Relaxed structures from a DFT study of the aqueous cleavage of the Ge-H bond of GeH2(SiH3)-H (a cluster model of SiGe) by OH⁻; 3 further explicit waters

They can include metastable forms and fragments. Learned potentials proposed many of the starting structures.

The reactants' complex (1 Ge, 13 H, 4 O and 1 Si atoms, charge -1, singlet), relaxed in B3LYP-D4 in a continuum of water:
19
pbc="F F F"
Si -1.385 1.401 -0.58
Ge -0.956 1.746 1.744
H -0.473 3.189 1.997
O 2.521 0.573 0.171
O -0.376 -2.154 1.176
O 0.075 -1.46 -2.956
O 1.362 -1.602 -0.694
H -0.161 1.647 -1.382
H -2.442 2.345 -1.03
H -1.857 0.016 -0.829
H -2.238 1.516 2.571
H 0.128 0.783 2.271
H 2.074 -0.28 -0.16
H -0.341 -1.397 1.778
H 0.31 -1.94 0.455
H 2.023 0.818 0.964
H 0.576 -1.525 -2.071
H 2.014 -2.317 -0.721
H -0.854 -1.358 -2.705

The products' complex (1 Ge, 13 H, 4 O and 1 Si atoms, charge -1, singlet), relaxed in B3LYP-D4 in a continuum of water:
19
pbc="F F F"
Si 1.596 -1.526 1.541
Ge -0.203 0.063 1.442
H -1.216 -1.985 -0.937
O -0.333 0.755 -0.192
O -2.707 0.792 -1.27
O 1.2 -0.374 -1.972
O 0.437 3.238 -0.437
H 1.358 -2.674 0.626
H 1.748 -2.064 2.922
H 2.884 -0.887 1.157
H -1.546 -0.616 1.831
H 0.051 1.205 2.468
H -1.791 0.785 -0.832
H -3.01 1.707 -1.19
H -1.47 -2.693 -1.053
H 0.595 0.049 -1.276
H 0.844 -1.265 -2.095
H 0.158 2.269 -0.324
H 1.404 3.22 -0.41

An intermediate (1 Ge, 13 H, 4 O and 1 Si atoms, charge -1, singlet), relaxed in B3LYP-D4 in a continuum of water:
19
pbc="F F F"
Si -2.202 -0.195 -0.078
Ge -0.726 1.329 1.036
H 1.604 0.183 -1.31
O 0.966 -1.907 1.892
O 1.034 -2.291 -0.951
O 0.43 2.004 -2.558
O 0.976 0.66 1.007
H -3.601 0.293 0.052
H -1.861 -0.297 -1.518
H -2.105 -1.539 0.545
H -1.026 1.473 2.54
H -0.692 2.725 0.372
H 1.817 -2.101 2.312
H 1.257 -1.338 -1.141
H 1.005 -2.314 0.029
H -0.048 2.499 -1.876
H 0.897 1.273 -2.045
H 1.01 -0.944 1.649
H 1.263 0.487 0.042
